Relaxed surfaces of VAgHgO4 (Fdd2)

Miller indices refer to the conventional cell with roughly a = 6.9 Å, b = 11.7 Å, c = 10.1 Å. A slab's termination, or an adsorbate's site, needn't be the most stable one. Unless it was free, the lattice is the bulk crystal's, which may come from another functional.

A (001) slab (6 Ag, 6 Hg, 24 O and 6 V atoms), relaxed in r2SCAN with the first 19 atoms held:
42
Lattice="6.9631 0 0 -3.4816 5.7897 0 0 0 29.2607" pbc="T T F"
O 0.747 1.989 11.887
O 2.734 3.801 11.887
O 4.445 1.006 12.327
O -0.964 4.783 12.327
Hg -1.741 2.895 12.389
V 3.482 0 13.396
Ag 1.741 2.895 14.301
O 2.488 0.906 14.41
O 0.993 4.884 14.41
Hg 0 0 14.912
O -0.777 1.888 14.85
O 4.258 3.901 14.85
V -1.741 2.895 15.919
Ag 3.482 0 16.824
O 4.229 1.989 16.934
O -0.747 3.801 16.934
O 0.964 1.006 17.374
Hg 1.741 2.895 17.435
O 2.518 4.783 17.374
O 0.902 1.101 7.234
O 2.58 4.689 7.234
Hg 1.741 2.895 7.397
V 0 0 8.248
O 5.923 0.887 9.245
O -2.441 4.903 9.245
Ag -1.741 2.895 9.359
O 2.736 1.901 9.807
O 0.745 3.888 9.807
Hg 3.482 0 9.96
V 1.741 2.895 10.881
Ag 0 0 11.809
V 0 0 18.465
O 5.956 0.883 19.464
Ag -1.741 2.895 19.451
O -2.475 4.906 19.464
O 2.815 1.917 19.945
O 0.667 3.873 19.945
Hg 3.482 0 19.978
V 1.741 2.895 21.018
Ag 0 0 21.905
O 0.859 1.884 21.984
O 2.622 3.906 21.984

A (110) slab (10 Ag, 10 Hg, 40 O and 10 V atoms), relaxed in r2SCAN:
70
Lattice="6.7559 0 0 0 10.0937 0 0 0 29.1839" pbc="T T F"
O 3.328 8.709 7.199
O 0.795 8.557 7.855
O 5.721 0.744 8.01
O 1.272 6.152 8.219
O 3.937 6.349 8.26
Hg 5.976 6.389 8.275
V 2.624 7.714 8.252
Ag 3.628 0.698 8.413
V 0.29 9.961 8.688
O 1.572 0.919 8.796
Ag 5.551 2.618 9.156
Hg 2.435 4.695 9.208
O 2.839 8.362 9.796
O 0.765 3.406 10.262
O 4.2 3.996 10.262
O 6.478 9.394 10.296
O 5.923 6.06 11.165
Ag 4.443 8.501 11.359
O 2.503 1.492 11.515
V 4.614 5.103 11.584
V 1.137 2.567 11.681
Ag 1.219 6.096 11.653
Hg 1.127 9.175 11.728
Hg 4.514 1.53 11.754
O 3.335 6.151 11.932
O 6.516 1.574 12.146
O 1.457 3.716 12.875
O 4.914 4.064 12.964
O 2.484 9.032 13.234
O 5.724 8.583 13.281
O 0.735 6.562 14.18
O 4.031 1.065 14.277
V 2.746 0.026 14.592
Ag 6.124 0.853 14.592
Ag 2.746 3.532 14.592
Hg 6.124 4.12 14.592
Hg 2.746 6.627 14.592
V 6.124 7.615 14.592
O 1.462 1.065 14.907
O 4.758 6.562 15.004
O 6.525 8.583 15.903
O 3.009 9.032 15.95
O 0.579 4.064 16.22
O 4.036 3.716 16.309
O 5.732 1.574 17.038
O 2.158 6.151 17.252
Hg 0.979 1.53 17.43
V 4.356 2.567 17.503
Ag 4.274 6.096 17.531
Hg 4.366 9.175 17.456
V 0.879 5.103 17.6
O 2.99 1.492 17.669
Ag 1.05 8.501 17.825
O 6.326 6.06 18.019
O 4.728 3.406 18.922
O 1.293 3.996 18.922
O 5.771 9.394 18.888
O 2.654 8.362 19.388
Ag 6.698 2.618 20.028
Hg 3.057 4.695 19.976
O 3.921 0.919 20.388
V 5.203 9.961 20.496
Ag 1.865 0.698 20.771
O 1.556 6.349 20.924
Hg 6.273 6.389 20.909
V 2.869 7.714 20.932
O 4.221 6.152 20.965
O 6.528 0.744 21.174
O 4.697 8.557 21.329
O 2.165 8.709 21.985

A (113) slab (8 Ag, 8 Hg, 32 O and 8 V atoms), relaxed in r2SCAN with the first 26 atoms held:
56
Lattice="6.7559 0 0 -1.3732 10.2757 0 0 0 27.2078" pbc="T T F"
O 1.149 3.215 11.453
O 0.366 8.213 11.532
Hg 3.167 2.977 11.658
O 5.186 2.679 11.755
V 0 9.909 11.802
Ag 4.962 6.515 11.858
Hg 1.584 6.815 12.39
O 2.661 0.467 12.497
V -0.21 3.472 12.535
Ag 4.751 0.078 12.591
O -0.475 5.118 12.772
O -1.288 10.073 12.875
O 2.802 5.357 13.142
O 0.054 2.822 14.066
O 2.943 8.292 14.384
O 3.533 3.015 14.462
Hg 4.962 8.055 14.589
V 3.167 4.711 14.733
O 0.225 7.757 14.686
Ag 1.373 1.317 14.789
Hg 4.751 1.617 15.321
O 4.456 5.544 15.428
Ag -0.21 5.156 15.521
V 1.584 8.549 15.466
O 1.319 10.196 15.702
O 1.879 4.875 15.806
O 4.252 5.035 7.465
O 4.746 8.124 8.663
O 4.786 2.633 8.755
Hg -0.051 7.799 8.823
V 4.826 4.497 8.854
O 1.944 7.594 8.894
Ag 2.9 1.476 9.22
O -0.377 5.164 9.185
Hg 6.28 1.538 9.544
Ag 1.688 5.081 9.559
V 3.323 8.431 9.593
O 3.038 10.079 9.648
O 3.724 4.963 10.144
O 1.091 0.391 10.194
O 3.559 7.993 11.233
O 6.101 0.284 15.955
O 1.761 7.79 17.062
O 5.244 8.283 17.33
O -0.146 3.146 17.478
Ag 3.592 6.605 17.622
V 5.006 9.962 17.628
Hg 1.838 2.926 17.699
O 3.834 3.121 17.66
Hg 0.165 6.7 17.838
O 0.982 0.414 18.334
Ag 3.012 0.138 18.486
V 5.288 3.712 18.475
O 5.385 5.527 18.523
O 3.672 10.228 18.583
O 5.401 3.196 19.966

A (111) slab (6 Ag, 6 Hg, 24 O and 6 V atoms), relaxed in r2SCAN with the first 16 atoms held:
42
Lattice="6.1312 0 0 -1.977 6.4601 0 0 0 29.6592" pbc="T T F"
Ag 3.119 0.514 12.106
Hg 1.627 3.59 12.417
O -0.947 4.224 13.405
O 3.453 1.996 13.595
Hg -1.439 6.185 13.701
O 2.119 5.015 13.796
O 0.148 1.716 13.934
V 4.852 2.701 14.213
V 1.786 5.295 15.498
O 0.387 6.214 15.683
O 4.581 2.894 15.864
Ag 2.03 1.837 15.958
O 3.214 6.114 16.111
O 1.515 3.865 16.345
Ag -1.036 4.432 17.242
Hg 5.581 1.048 17.554
O -0.245 4.498 8.129
O 3.186 0.427 8.24
Hg -1.756 5.982 8.195
O -0.218 1.516 8.597
Hg 2.83 2.381 8.633
O 2.533 4.396 8.696
V 1.024 5.316 8.942
V -0.326 1.758 10.319
O 4.493 2.767 10.624
O 0.603 5.49 10.559
O 1.251 2.339 10.856
Ag 4.224 4.805 11.035
O 5.432 0.302 11.102
O 2.993 1.814 18.538
O -0.66 6.031 18.547
O -0.123 2.539 18.883
Hg 2.529 3.77 18.885
O 2.156 5.76 19.072
V 2.656 0.252 19.303
V -0.346 2.859 20.624
O 4.573 4.057 20.84
O 2.243 0.392 20.911
Ag 4.113 6.087 21.141
O 1.143 3.37 21.207
O 5.2 1.501 21.492
Ag 3.042 2.36 21.669
